Relaxed structures from a DFT study of interstitial H near the interface of amorphous SiO2 on amorphous InGaZnO4

They can include metastable forms and reference structures, such as a clean host or a free molecule. Learned potentials proposed many of the starting structures, and made any amorphous part.

A periodic cell (Ga20HIn20O150Si35Zn20, net moment 1 μB), relaxed in r2SCAN:
246
Lattice="11 0 0 0 11 0 0 0 26.3236" pbc="T T T"
O 4.758 10.304 0.045
Si 9.326 10.088 0.112
O 7.634 9.987 0.172
O 6.736 1.905 0.4
O 9.784 0.555 0.456
O 1.546 7.483 0.501
Zn 8.853 2.153 0.601
O 4.648 3.753 0.563
Zn 0.461 5.782 0.578
Ga 6.284 0.17 0.717
O 2.149 2.519 0.71
O 2.105 10.444 0.793
In 5.405 5.811 0.925
O 9.558 6.02 0.99
O 6.653 7.478 1.146
O 10 9.032 1.172
In 8.64 7.559 1.913
Ga 0.9 8.714 1.897
Zn 2.997 3.889 1.958
In 1.876 1.01 2.174
O 9.055 3.242 2.176
O 1.066 4.743 2.199
O 6.044 10.805 2.479
O 4.286 5.418 2.668
Zn 4.599 9.389 2.658
O 2.681 8.459 2.822
Ga 10.694 3.623 2.867
O 10.943 7.472 3.088
O 0.71 10.252 3.127
O 6.009 2.869 3.159
O 3.496 10.936 3.308
O 0.464 2.033 3.351
O 3.142 2.544 3.417
Zn 7.859 2.497 3.458
Zn 3.651 7.005 3.728
O 8.163 8.565 3.675
Ga 5.55 4.535 3.769
Zn 7.4 10.306 3.834
O 7.012 5.656 3.889
Zn 0.795 5.912 3.905
In 5.018 1.229 3.974
Ga 2.232 9.851 4.135
O 8.546 0.843 4.222
O 5.12 8.245 4.217
O 10.363 4.528 4.514
In 10.619 0.61 4.651
Zn 6.831 7.436 4.826
In 9.964 8.187 4.797
O 2.411 6.149 4.952
Ga 2.516 2.203 5.128
In 8.402 4.959 5.346
O 6.172 10.931 5.268
O 1.723 0.551 5.379
O 4.76 4.599 5.437
O 7.279 3.178 5.606
O 2.645 9.022 5.694
O 10.54 9.854 5.793
O 4.22 1.884 5.886
O 8.597 6.971 5.861
Zn 5.03 9.37 5.907
O 0.217 7.011 6.118
O 1.818 3.547 6.247
O 10.061 1.829 6.333
Zn 10.811 3.626 6.348
Ga 3.126 4.939 6.253
In 7.878 1.214 6.351
Ga 1.937 7.521 6.504
Ga 5.637 3.516 6.707
O 6.183 7.971 6.86
In 1.946 10.472 7.234
O 9.396 4.789 7.31
O 3.192 6.416 7.406
Ga 10.015 6.619 7.499
Ga 4.475 0.959 7.612
O 6.089 1.851 7.607
Zn 9.966 9.837 7.649
O 4.255 10.131 7.557
O 8.076 10.492 7.567
O 6.466 4.946 7.72
O 3.925 3.877 7.856
Zn 5.227 6.607 7.927
Ga 7.492 8.754 7.891
O 2.72 1.226 8.188
O 1.632 8.581 8.18
O 9.209 8.097 8.302
Zn 10.295 1.628 8.364
Ga 2.328 2.99 8.409
O 8.439 2.266 8.467
O 0.283 10.961 8.476
Ga 7.923 4.094 8.602
O 0.502 3.214 8.724
O 0.426 6.104 8.738
Ga 6.799 1.512 9.384
In 2.311 6.941 9.418
O 4.399 7.581 9.507
O 5.034 0.7 9.684
Zn 4.777 4.03 9.736
Ga 10.791 4.658 9.659
O 6.851 8.914 9.663
In 4.74 9.598 9.693
O 6.589 3.357 9.95
O 8.956 4.906 9.955
Zn 0.94 9.629 9.979
O 3.081 3.01 10.206
H 6.678 7.41 10.29
O 3.587 5.504 10.583
O 6.517 6.52 10.737
O 2.847 10.107 10.729
O 7.656 0.706 10.808
In 8.38 9.696 10.873
O 10.348 10.323 10.89
In 3.166 1.111 10.959
O 1.434 7.986 11.1
O 0.579 4.953 11.314
O 9.788 2.494 11.441
Ga 8.134 5.813 11.376
Ga 4.755 6.721 11.407
Zn 2.402 4.236 11.535
O 9.135 7.282 11.736
In 7.755 2.624 11.816
Ga 10.613 0.885 11.857
O 1.303 1.605 11.981
O 4.749 8.503 12.063
O 5.738 2.479 12.38
In 0.217 6.893 12.396
Zn 10.655 3.794 12.618
O 7.62 4.591 12.614
In 2.716 8.968 12.74
O 7.611 9.467 12.801
O 3.635 1.056 13.045
O 4.604 5.697 13.105
O 9.95 0.04 13.44
O 2.237 6.854 13.4
Si 5.128 1.493 13.548
O 2.484 4.148 13.467
Ga 5.782 9.178 13.529
O 10.28 5.458 13.646
Zn 8.59 7.944 13.571
O 5.967 0.101 13.679
Zn 7.941 0.177 13.769
O 10.496 8.387 13.766
O 1.41 10.217 13.79
In 5.976 4.167 13.936
Si 3.142 5.599 13.916
In 1.932 1.968 14.005
O 8.234 2.081 14.026
O 10.885 2.654 14.162
Si 10.882 9.899 14.188
O 6.697 7.761 14.399
O 4.102 9.2 14.526
O 5.091 2.485 14.8
Si 9.486 2.535 14.986
Si 9.793 5.434 15.188
O 8.693 6.635 15.399
O 9.109 4.017 15.539
O 6.386 5.295 15.535
O 3.447 5.626 15.502
Si 7.041 6.724 15.616
O 10.416 10.045 15.748
O 2.135 1.999 15.983
O 0.075 5.671 16.127
Si 4.079 9.674 16.093
O 9.733 1.554 16.243
O 5.401 10.584 16.285
O 2.765 10.496 16.524
O 7.92 10.757 16.463
Si 9.522 0.013 16.679
Si 3.619 5.104 17.033
O 6.69 7.394 17.042
O 4.415 3.722 17.073
O 4.254 8.439 17.106
Si 6.534 0.174 17.247
Si 2.49 0.984 17.154
O 6.335 1.773 17.401
O 2.12 4.952 17.649
Si 0.603 5.512 17.634
Si 4.983 2.509 17.949
Si 5.301 7.484 17.88
O 3.808 1.399 18.024
O 4.497 6.093 17.977
O 1.279 0.917 18.223
O 9.923 10.764 18.214
O 0.578 7.005 18.271
O 10.608 4.551 18.484
O 6.496 10.519 18.727
Si 10.933 0.714 19.064
O 10.091 2.078 19.289
O 5.774 8.062 19.327
O 5.378 3.078 19.422
O 2.616 8.106 19.593
Si 1.165 7.392 19.712
Si 10.358 3.588 19.76
Si 5.895 9.59 19.9
O 4.366 9.951 20.318
O 3.143 4.029 20.41
O 0.294 0.051 20.483
O 0.18 8.416 20.486
O 1.346 6.038 20.565
O 0.676 3.523 20.681
Si 4.72 3.847 20.665
O 9.128 4.129 20.689
O 5.298 5.351 20.87
Si 3.35 8.82 20.857
Si 1.796 4.586 21.081
Si 0.629 9.731 21.336
O 6.75 9.765 21.251
O 4.065 7.649 21.736
O 2.203 9.581 21.704
O 4.952 3.001 22.023
Si 5.039 6.402 22.073
Si 8.828 3.973 22.272
O 6.499 6.969 22.422
O 7.535 3.047 22.516
O 1.953 4.719 22.675
O 10.853 9.812 22.728
Si 6.774 10.364 22.775
O 6.091 0.831 22.854
O 8.919 8.044 22.851
Si 6.111 2.429 22.988
O 10.159 3.416 22.996
O 8.553 5.414 23.022
O 8.355 10.612 23.09
Si 7.87 6.889 23.229
O 4.401 5.563 23.334
Si 9.453 9.481 23.416
O 6.108 9.369 23.837
Si 2.943 5.063 23.889
O 5.78 2.879 24.512
Si 10.576 3.43 24.568
O 2.374 6.352 24.706
O 0.75 2.344 24.795
O 2.981 3.7 24.78
O 7.594 6.929 24.835
O 9.712 9.438 25
O 3.004 0.929 25.112
O 2.836 9.089 25.063
O 10.916 4.92 25.162
O 9.144 3.158 25.321
Si 2.254 2.373 25.416
In 8.714 5.26 25.632
In 6.195 8.459 25.641
Si 2.754 7.579 25.699
Si 3.157 10.48 25.883
Si 5.952 3.217 26.085
O 4.306 7.29 26.185
O 6.879 4.558 26.3

A periodic cell (Ga20HIn20O150Si35Zn20, charge +1), relaxed in r2SCAN:
246
Lattice="11 0 0 0 11 0 0 0 26.3236" pbc="T T T"
Si 9.331 10.096 0.117
O 4.747 10.287 0.083
O 7.638 9.977 0.189
O 6.731 1.899 0.412
O 9.78 0.558 0.498
O 1.554 7.473 0.511
Zn 8.849 2.159 0.601
O 4.652 3.754 0.573
Zn 0.454 5.782 0.58
Ga 6.287 0.162 0.721
O 2.155 2.512 0.721
O 2.089 10.423 0.805
In 5.409 5.805 0.913
O 9.547 6.021 0.988
O 6.637 7.484 1.155
O 10.013 9.032 1.169
In 8.632 7.576 1.879
Ga 0.916 8.724 1.881
Zn 3.008 3.882 1.954
In 1.874 1.006 2.176
O 9.065 3.236 2.189
O 1.069 4.739 2.205
O 6.048 10.806 2.489
Zn 4.601 9.392 2.648
O 4.302 5.421 2.671
O 2.705 8.462 2.822
Ga 10.702 3.618 2.875
O 10.97 7.476 3.084
O 0.718 10.249 3.136
O 6.017 2.861 3.172
O 3.497 10.94 3.312
O 0.48 2.035 3.372
O 3.153 2.548 3.425
Zn 7.865 2.487 3.455
Zn 3.665 7.005 3.729
O 8.173 8.566 3.657
Ga 5.553 4.528 3.77
Zn 7.408 10.305 3.834
O 7.014 5.646 3.899
Zn 0.809 5.912 3.896
In 5.021 1.224 3.978
Ga 2.24 9.846 4.135
O 8.551 0.841 4.233
O 5.134 8.25 4.225
O 10.367 4.526 4.522
In 10.627 0.607 4.656
Zn 6.844 7.436 4.814
In 9.973 8.181 4.776
O 2.422 6.147 4.952
Ga 2.521 2.197 5.13
In 8.407 4.957 5.347
O 6.183 10.932 5.272
O 1.728 0.547 5.392
O 4.765 4.593 5.439
O 7.287 3.179 5.614
O 2.649 9.018 5.694
O 8.602 6.971 5.838
O 10.519 9.849 5.782
O 4.225 1.878 5.891
Zn 5.045 9.37 5.913
O 0.222 7.012 6.109
O 1.825 3.544 6.249
O 10.067 1.827 6.337
Ga 3.133 4.937 6.253
In 7.886 1.217 6.356
Zn 10.817 3.624 6.353
Ga 1.941 7.517 6.5
Ga 5.641 3.515 6.71
O 6.198 7.975 6.872
In 1.964 10.467 7.24
O 9.4 4.794 7.304
O 3.199 6.414 7.404
Ga 10.025 6.619 7.491
Ga 4.483 0.957 7.621
O 6.095 1.852 7.608
Zn 9.976 9.832 7.643
O 4.262 10.129 7.559
O 8.086 10.495 7.568
O 6.468 4.95 7.716
O 3.929 3.876 7.856
Zn 5.232 6.612 7.929
Ga 7.5 8.763 7.904
O 2.725 1.224 8.192
O 1.631 8.577 8.171
O 9.215 8.093 8.286
Zn 10.298 1.625 8.369
Ga 2.331 2.989 8.404
O 8.445 2.271 8.465
O 0.291 10.957 8.468
Ga 7.921 4.097 8.607
O 0.505 3.217 8.714
O 0.439 6.098 8.723
Ga 6.803 1.517 9.388
In 2.315 6.949 9.416
O 4.404 7.588 9.498
O 5.037 0.698 9.678
Zn 4.778 4.025 9.744
Ga 10.793 4.661 9.653
O 6.863 8.924 9.675
In 4.748 9.599 9.712
O 6.589 3.361 9.944
O 8.959 4.923 9.943
Zn 0.933 9.635 9.987
O 3.079 3.014 10.201
H 6.677 7.408 10.294
O 3.586 5.51 10.57
O 6.512 6.514 10.73
O 2.845 10.109 10.718
O 7.654 0.705 10.804
In 8.375 9.7 10.916
O 10.336 10.338 10.876
In 3.153 1.114 10.954
O 1.43 7.99 11.089
O 0.579 4.96 11.304
O 9.782 2.503 11.429
Ga 8.133 5.814 11.377
Ga 4.755 6.719 11.414
Zn 2.402 4.242 11.532
O 9.124 7.293 11.731
In 7.754 2.609 11.838
Ga 10.602 0.894 11.863
O 1.295 1.609 11.969
O 4.748 8.509 12.049
O 5.729 2.479 12.364
In 0.216 6.899 12.394
Zn 10.653 3.803 12.612
O 7.617 4.588 12.606
In 2.716 8.972 12.748
O 7.614 9.467 12.835
O 3.626 1.055 13.031
O 4.601 5.694 13.094
O 9.934 0.038 13.431
O 2.24 6.858 13.384
Si 5.12 1.492 13.534
O 2.477 4.152 13.457
Ga 5.776 9.177 13.535
O 10.279 5.466 13.638
Zn 8.588 7.931 13.588
O 5.958 0.102 13.664
Zn 7.928 0.167 13.85
O 10.497 8.391 13.755
O 1.4 10.228 13.769
In 5.973 4.164 13.938
Si 3.139 5.6 13.912
In 1.928 1.969 14.002
O 8.228 2.082 14.027
O 10.878 2.651 14.143
Si 10.876 9.904 14.18
O 6.668 7.739 14.384
O 4.092 9.2 14.517
O 5.079 2.484 14.786
Si 9.485 2.542 14.981
Si 9.791 5.443 15.183
O 8.681 6.643 15.375
O 9.108 4.025 15.525
O 6.388 5.283 15.537
O 3.447 5.625 15.494
Si 7.026 6.719 15.611
O 10.412 10.051 15.739
O 2.126 2.003 15.976
O 0.064 5.685 16.128
Si 4.07 9.674 16.09
O 9.736 1.561 16.235
O 5.399 10.576 16.271
O 7.914 10.773 16.426
O 2.758 10.501 16.51
Si 9.519 0.02 16.673
Si 3.613 5.101 17.029
O 6.679 7.397 17.031
Si 2.479 0.986 17.149
O 4.409 3.719 17.065
O 4.243 8.438 17.099
Si 6.528 0.173 17.236
O 6.322 1.77 17.393
O 2.111 4.95 17.637
Si 0.596 5.516 17.636
Si 4.973 2.509 17.948
Si 5.292 7.484 17.876
O 3.796 1.399 18.019
O 4.491 6.092 17.97
O 1.26 0.916 18.208
O 9.903 10.772 18.209
O 0.579 7.005 18.277
O 10.601 4.554 18.483
O 6.504 10.509 18.712
Si 10.92 0.718 19.061
O 10.08 2.082 19.289
O 5.771 8.061 19.321
O 5.371 3.079 19.419
O 2.618 8.102 19.597
Si 1.166 7.39 19.719
Si 10.352 3.592 19.761
Si 5.895 9.59 19.892
O 4.366 9.954 20.307
O 3.14 4.029 20.412
O 0.287 0.05 20.475
O 0.181 8.415 20.49
O 1.344 6.037 20.575
O 0.672 3.521 20.68
Si 4.718 3.851 20.663
O 9.129 4.139 20.7
O 5.293 5.357 20.869
Si 3.351 8.826 20.855
Si 1.793 4.582 21.083
O 6.744 9.764 21.249
Si 0.629 9.735 21.332
O 4.07 7.66 21.743
O 2.204 9.591 21.7
O 4.957 3.011 22.025
Si 5.036 6.405 22.073
Si 8.832 3.975 22.281
O 6.499 6.965 22.432
O 7.54 3.051 22.53
O 1.949 4.704 22.681
O 10.853 9.819 22.726
Si 6.768 10.368 22.771
O 6.087 0.834 22.852
O 8.921 8.045 22.869
Si 6.112 2.432 22.988
O 10.165 3.417 23.004
O 8.557 5.412 23.052
O 8.349 10.613 23.09
Si 7.869 6.891 23.238
O 4.396 5.565 23.336
Si 9.455 9.49 23.415
O 6.099 9.382 23.844
Si 2.943 5.052 23.889
O 5.779 2.874 24.518
Si 10.58 3.423 24.574
O 2.371 6.334 24.718
O 0.749 2.334 24.812
O 2.984 3.69 24.788
O 7.587 6.932 24.848
O 9.718 9.464 25.002
O 3.004 0.916 25.136
O 2.836 9.078 25.073
O 10.916 4.911 25.178
O 9.143 3.153 25.325
Si 2.256 2.365 25.423
In 8.716 5.257 25.617
In 6.191 8.456 25.634
Si 2.755 7.564 25.7
Si 3.151 10.464 25.896
Si 5.954 3.212 26.087
O 4.31 7.281 26.185
O 6.886 4.55 26.311

A periodic cell (Ga20HIn20O150Si35Zn20, charge +1), relaxed in r2SCAN:
246
Lattice="11 0 0 0 11 0 0 0 26.3236" pbc="T T T"
Si 9.33 10.095 0.117
O 4.745 10.281 0.086
O 7.637 9.973 0.19
O 6.728 1.894 0.409
O 9.775 0.556 0.504
O 1.551 7.469 0.511
Zn 8.844 2.158 0.605
O 4.651 3.751 0.571
Zn 0.454 5.776 0.577
Ga 6.285 0.158 0.721
O 2.154 2.508 0.719
O 2.087 10.421 0.806
In 5.407 5.8 0.91
O 9.546 6.016 0.983
O 6.633 7.481 1.155
O 10.014 9.029 1.167
In 8.63 7.571 1.87
Ga 0.914 8.72 1.88
Zn 3.005 3.877 1.954
In 1.874 1.004 2.177
O 9.057 3.233 2.195
O 1.067 4.735 2.205
O 6.049 10.798 2.49
Zn 4.601 9.385 2.644
O 4.301 5.415 2.669
O 2.708 8.456 2.818
Ga 10.696 3.617 2.874
O 10.972 7.473 3.085
O 0.717 10.242 3.139
O 6.013 2.85 3.169
O 3.499 10.933 3.311
O 0.474 2.031 3.366
O 3.149 2.539 3.423
Zn 7.864 2.49 3.472
O 8.171 8.557 3.648
Zn 3.662 6.997 3.728
Ga 5.55 4.517 3.767
Zn 7.412 10.298 3.83
O 7.014 5.633 3.897
Zn 0.81 5.907 3.897
In 5.025 1.213 3.979
Ga 2.243 9.838 4.131
O 8.548 0.835 4.238
O 5.13 8.243 4.226
O 10.361 4.528 4.52
In 10.626 0.602 4.652
Zn 6.838 7.426 4.792
In 9.969 8.175 4.775
O 2.422 6.141 4.953
Ga 2.521 2.193 5.13
O 6.189 10.916 5.277
O 1.724 0.542 5.389
O 4.766 4.581 5.437
In 8.4 4.957 5.357
O 7.292 3.165 5.607
O 2.642 9.013 5.692
O 8.584 6.98 5.842
O 10.475 9.852 5.784
O 4.226 1.87 5.886
Zn 5.042 9.357 5.917
O 0.221 7.013 6.108
O 1.828 3.541 6.247
O 10.071 1.821 6.335
Zn 10.821 3.619 6.342
Ga 3.139 4.931 6.257
In 7.892 1.201 6.363
Ga 1.945 7.509 6.503
Ga 5.646 3.504 6.708
O 6.183 7.958 6.888
In 1.962 10.467 7.236
O 9.409 4.788 7.295
O 3.196 6.404 7.409
Ga 10.044 6.604 7.498
Ga 4.483 0.958 7.613
O 6.101 1.837 7.605
O 4.252 10.131 7.55
O 8.057 10.476 7.616
O 6.482 4.934 7.705
Zn 9.972 9.837 7.656
O 3.941 3.868 7.857
Ga 7.529 8.718 7.854
Zn 5.252 6.586 7.978
O 2.729 1.225 8.192
O 1.628 8.577 8.17
O 9.229 8.081 8.287
Zn 10.313 1.632 8.369
Ga 2.344 2.989 8.419
O 8.453 2.257 8.456
O 0.291 10.959 8.462
Ga 7.926 4.084 8.613
O 0.517 3.216 8.726
O 0.444 6.088 8.727
Ga 6.821 1.484 9.381
In 2.315 6.942 9.419
O 4.38 7.622 9.472
O 5.046 0.676 9.681
Ga 10.789 4.655 9.664
O 6.894 8.844 9.7
In 4.675 9.614 9.709
Zn 4.801 4.038 9.757
O 6.601 3.329 9.934
O 8.959 4.924 9.936
Zn 0.944 9.638 9.984
H 6.738 7.856 10.082
O 3.098 3.022 10.21
O 3.603 5.527 10.558
O 6.498 6.531 10.617
O 2.82 10.134 10.73
O 7.672 0.661 10.792
O 10.371 10.352 10.884
In 3.157 1.133 10.987
In 8.437 9.67 10.98
O 1.426 7.988 11.084
O 0.579 4.966 11.31
Ga 8.047 5.858 11.315
O 9.781 2.503 11.42
Ga 4.832 6.723 11.377
Zn 2.413 4.271 11.525
O 9.098 7.32 11.708
In 7.754 2.607 11.823
Ga 10.618 0.909 11.879
O 1.302 1.638 11.984
O 4.75 8.527 12.033
O 5.732 2.468 12.344
In 0.198 6.907 12.383
Zn 10.614 3.825 12.607
O 7.634 4.599 12.582
In 2.716 8.95 12.752
O 7.615 9.472 12.865
O 3.625 1.077 13.056
O 4.61 5.712 13.085
O 9.931 0.042 13.429
O 2.233 6.863 13.385
Si 5.128 1.507 13.538
O 2.492 4.167 13.452
Ga 5.769 9.182 13.532
O 10.268 5.485 13.639
Zn 8.572 7.908 13.595
O 5.955 0.11 13.673
O 10.477 8.391 13.747
O 1.395 10.207 13.754
Zn 7.922 0.175 13.879
In 5.995 4.19 13.913
Si 3.153 5.617 13.905
In 1.936 2.031 14.011
O 8.229 2.092 14.021
O 10.873 2.671 14.136
Si 10.871 9.9 14.173
O 6.65 7.731 14.378
O 4.091 9.2 14.518
O 5.107 2.514 14.776
Si 9.483 2.553 14.978
Si 9.784 5.455 15.185
O 8.671 6.652 15.382
O 9.104 4.034 15.527
O 6.387 5.281 15.541
O 3.452 5.637 15.49
Si 7.013 6.722 15.613
O 10.41 10.052 15.733
O 2.123 2.025 15.985
O 0.057 5.696 16.129
Si 4.066 9.681 16.089
O 9.739 1.566 16.227
O 5.399 10.578 16.272
O 7.913 10.783 16.417
O 2.756 10.518 16.498
Si 9.521 0.026 16.665
Si 3.612 5.107 17.023
O 6.665 7.408 17.029
Si 2.478 0.997 17.148
O 4.407 3.725 17.064
O 4.23 8.45 17.106
Si 6.528 0.177 17.235
O 6.322 1.773 17.392
O 2.109 4.954 17.628
Si 0.595 5.522 17.634
Si 4.974 2.515 17.946
Si 5.281 7.493 17.877
O 3.797 1.405 18.019
O 4.484 6.098 17.97
O 1.26 0.918 18.208
O 9.901 10.778 18.202
O 0.584 7.011 18.278
O 10.601 4.561 18.484
O 6.508 10.512 18.71
Si 10.918 0.722 19.058
O 10.079 2.087 19.285
O 5.765 8.066 19.322
O 5.373 3.086 19.417
O 2.621 8.107 19.601
Si 1.17 7.394 19.721
Si 10.351 3.596 19.759
Si 5.896 9.595 19.891
O 4.368 9.962 20.31
O 3.138 4.027 20.408
O 0.281 0.053 20.472
O 0.184 8.417 20.492
O 1.348 6.04 20.574
O 0.67 3.523 20.679
Si 4.716 3.855 20.66
O 9.128 4.142 20.7
O 5.286 5.363 20.868
Si 3.353 8.834 20.859
Si 1.793 4.582 21.081
O 6.746 9.765 21.248
Si 0.628 9.74 21.331
O 4.071 7.668 21.748
O 2.203 9.6 21.7
O 4.957 3.015 22.022
Si 5.034 6.41 22.074
Si 8.832 3.975 22.281
O 6.499 6.965 22.432
O 7.538 3.053 22.529
O 1.95 4.702 22.68
O 10.851 9.822 22.725
O 6.085 0.836 22.848
Si 6.767 10.369 22.77
O 8.92 8.047 22.871
Si 6.11 2.433 22.985
O 10.163 3.414 23.004
O 8.558 5.412 23.055
O 8.347 10.615 23.091
Si 7.869 6.892 23.238
O 4.395 5.567 23.337
Si 9.454 9.493 23.415
O 6.098 9.384 23.844
Si 2.943 5.05 23.887
O 5.777 2.873 24.516
Si 10.579 3.417 24.573
O 2.368 6.33 24.719
O 0.75 2.329 24.809
O 2.984 3.687 24.786
O 7.586 6.933 24.849
O 9.719 9.468 25.002
O 3.005 0.912 25.136
O 2.833 9.075 25.074
O 10.917 4.905 25.176
O 9.144 3.147 25.326
Si 2.256 2.361 25.421
In 8.715 5.252 25.611
In 6.187 8.454 25.632
Si 2.752 7.561 25.699
Si 3.149 10.461 25.897
Si 5.952 3.208 26.085
O 4.307 7.277 26.184
O 6.885 4.546 26.309

A periodic cell (Ga20HIn20O150Si35Zn20, charge -1), relaxed in r2SCAN:
246
Lattice="11 0 0 0 11 0 0 0 26.3236" pbc="T T T"
O 4.754 10.332 0.016
Si 9.307 10.089 0.117
O 7.617 10.005 0.166
O 9.775 0.56 0.429
O 6.729 1.918 0.396
O 1.523 7.503 0.498
Zn 8.844 2.155 0.61
O 4.629 3.756 0.563
Zn 0.452 5.792 0.586
Ga 6.269 0.186 0.722
O 2.127 2.538 0.708
O 2.108 10.476 0.789
In 5.385 5.824 0.942
O 9.554 6.028 1.001
O 6.649 7.482 1.145
O 9.973 9.039 1.184
Ga 0.868 8.712 1.921
Zn 2.972 3.905 1.97
In 8.629 7.551 1.951
In 1.863 1.024 2.182
O 9.031 3.258 2.172
O 1.049 4.757 2.202
O 6.026 10.813 2.479
O 4.256 5.424 2.673
Zn 4.583 9.394 2.672
O 2.643 8.464 2.829
Ga 10.671 3.636 2.867
O 10.905 7.478 3.103
O 0.689 10.263 3.127
O 5.988 2.885 3.156
O 0.433 2.04 3.338
O 3.481 10.94 3.312
O 3.118 2.549 3.417
Zn 7.84 2.515 3.47
Zn 3.624 7.013 3.734
O 8.14 8.575 3.701
Ga 5.533 4.551 3.775
Zn 7.379 10.317 3.843
O 6.995 5.674 3.889
Zn 0.769 5.921 3.923
In 5.002 1.242 3.977
Ga 2.21 9.864 4.141
O 8.527 0.853 4.222
O 5.093 8.25 4.218
O 10.344 4.538 4.517
In 10.599 0.622 4.655
Zn 6.805 7.445 4.844
In 9.94 8.202 4.826
O 2.388 6.161 4.962
Ga 2.499 2.218 5.135
O 6.148 10.941 5.273
O 1.706 0.566 5.376
O 4.742 4.613 5.444
In 8.384 4.971 5.355
O 7.258 3.186 5.608
O 2.627 9.034 5.701
O 10.545 9.868 5.813
O 4.203 1.899 5.888
O 8.577 6.982 5.893
Zn 5.002 9.378 5.91
O 0.198 7.018 6.136
O 10.041 1.838 6.339
O 1.797 3.558 6.256
Ga 3.107 4.951 6.262
In 7.856 1.219 6.355
Zn 10.791 3.636 6.351
Ga 1.918 7.534 6.516
Ga 5.62 3.526 6.712
O 6.155 7.976 6.858
In 1.914 10.486 7.236
O 9.38 4.793 7.325
O 3.172 6.426 7.417
Ga 9.992 6.628 7.518
Ga 4.454 0.971 7.611
O 6.069 1.859 7.615
O 4.234 10.143 7.564
O 8.053 10.497 7.577
O 6.45 4.951 7.731
Zn 9.943 9.85 7.664
O 3.907 3.886 7.864
Zn 5.208 6.612 7.935
Ga 7.471 8.753 7.887
O 2.701 1.236 8.192
O 1.62 8.593 8.196
O 9.189 8.109 8.328
Zn 10.278 1.641 8.369
Ga 2.311 3 8.421
O 8.42 2.27 8.48
O 0.263 10.973 8.493
Ga 7.911 4.1 8.606
O 0.485 3.219 8.744
O 0.4 6.118 8.763
Ga 6.781 1.516 9.391
In 2.293 6.942 9.43
O 4.381 7.583 9.524
O 5.019 0.711 9.698
Zn 4.762 4.045 9.737
Ga 10.777 4.663 9.674
O 6.824 8.915 9.659
In 4.719 9.606 9.684
O 6.574 3.364 9.963
O 8.939 4.898 9.976
Zn 0.933 9.634 9.983
O 3.069 3.016 10.219
H 6.665 7.425 10.297
O 3.575 5.507 10.605
O 2.836 10.115 10.747
O 7.645 0.718 10.825
O 6.509 6.538 10.756
In 8.371 9.704 10.838
O 10.345 10.319 10.912
In 3.166 1.119 10.973
O 1.425 7.992 11.12
O 0.566 4.955 11.334
Ga 8.122 5.823 11.384
Ga 4.741 6.734 11.409
O 9.78 2.497 11.461
Zn 2.389 4.239 11.548
O 9.134 7.283 11.748
In 7.742 2.652 11.805
Ga 10.61 0.887 11.86
O 1.298 1.612 12.002
O 4.736 8.506 12.085
O 5.733 2.489 12.403
In 0.206 6.895 12.408
Zn 10.644 3.796 12.633
O 7.609 4.606 12.631
In 2.703 8.975 12.741
O 7.594 9.477 12.775
O 3.63 1.066 13.07
O 4.593 5.71 13.126
O 2.22 6.86 13.426
O 9.951 0.052 13.457
O 2.478 4.153 13.486
Ga 5.777 9.19 13.53
Si 5.124 1.503 13.57
Zn 8.579 7.969 13.559
O 5.964 0.111 13.702
Zn 7.94 0.198 13.699
O 10.265 5.46 13.663
O 10.481 8.394 13.784
O 1.406 10.217 13.819
In 5.965 4.18 13.943
Si 3.132 5.607 13.93
In 1.924 1.978 14.019
O 8.228 2.09 14.034
O 10.88 2.667 14.188
Si 10.874 9.904 14.203
O 6.714 7.79 14.42
O 4.101 9.208 14.543
O 5.09 2.495 14.824
Si 9.474 2.538 14.998
Si 9.782 5.435 15.203
O 8.691 6.636 15.436
O 6.37 5.318 15.542
O 3.433 5.637 15.52
O 9.097 4.018 15.561
Si 7.042 6.738 15.63
O 10.408 10.049 15.766
O 2.127 2.007 16.001
O 0.073 5.667 16.135
Si 4.075 9.683 16.104
O 9.717 1.557 16.259
O 5.39 10.599 16.308
O 2.761 10.503 16.544
O 7.913 10.752 16.505
Si 9.513 0.016 16.693
Si 3.613 5.116 17.046
O 4.409 3.734 17.09
O 6.685 7.404 17.059
O 4.247 8.45 17.122
Si 2.488 0.992 17.168
Si 6.527 0.185 17.265
O 6.334 1.786 17.417
Si 0.597 5.519 17.641
O 2.115 4.963 17.671
Si 5.295 7.494 17.891
O 3.806 1.409 18.038
Si 4.98 2.52 17.959
O 4.489 6.104 17.993
O 1.284 0.924 18.248
O 9.928 10.767 18.227
O 0.567 7.016 18.273
O 10.6 4.563 18.495
O 6.477 10.539 18.75
Si 10.932 0.72 19.076
O 10.09 2.084 19.294
O 5.764 8.073 19.341
O 5.372 3.088 19.434
O 2.603 8.124 19.597
Si 1.154 7.405 19.713
Si 10.349 3.595 19.765
Si 5.884 9.601 19.915
O 4.355 9.96 20.338
O 3.131 4.035 20.415
O 0.283 0.061 20.5
O 0.168 8.426 20.489
O 1.339 6.05 20.562
O 0.664 3.537 20.691
Si 4.708 3.854 20.674
O 9.111 4.128 20.685
O 5.285 5.357 20.88
Si 3.337 8.828 20.867
Si 1.787 4.599 21.086
Si 0.615 9.738 21.348
O 6.745 9.773 21.26
O 4.046 7.651 21.741
O 2.189 9.587 21.714
O 4.935 3.003 22.029
Si 5.027 6.41 22.082
Si 8.81 3.981 22.271
O 6.485 6.983 22.421
O 7.516 3.055 22.514
O 1.943 4.742 22.677
O 10.841 9.813 22.74
O 8.904 8.054 22.843
Si 6.766 10.371 22.786
O 6.081 0.836 22.858
Si 6.096 2.435 22.996
O 10.14 3.426 22.996
O 8.537 5.427 22.997
O 8.348 10.621 23.098
Si 7.858 6.897 23.229
O 4.39 5.572 23.341
Si 9.439 9.482 23.426
O 6.104 9.369 23.838
Si 2.927 5.086 23.898
O 5.763 2.887 24.515
Si 10.56 3.448 24.57
O 2.36 6.383 24.698
O 0.737 2.364 24.786
O 2.962 3.724 24.784
O 7.587 6.934 24.832
O 9.693 9.424 25.008
O 2.991 0.955 25.098
O 2.821 9.113 25.061
O 10.902 4.939 25.156
O 9.132 3.172 25.327
Si 2.238 2.392 25.419
In 8.698 5.272 25.657
Si 2.736 7.605 25.704
In 6.183 8.471 25.655
Si 3.15 10.507 25.877
Si 5.936 3.228 26.091
O 4.286 7.308 26.19
O 6.856 4.574 26.294
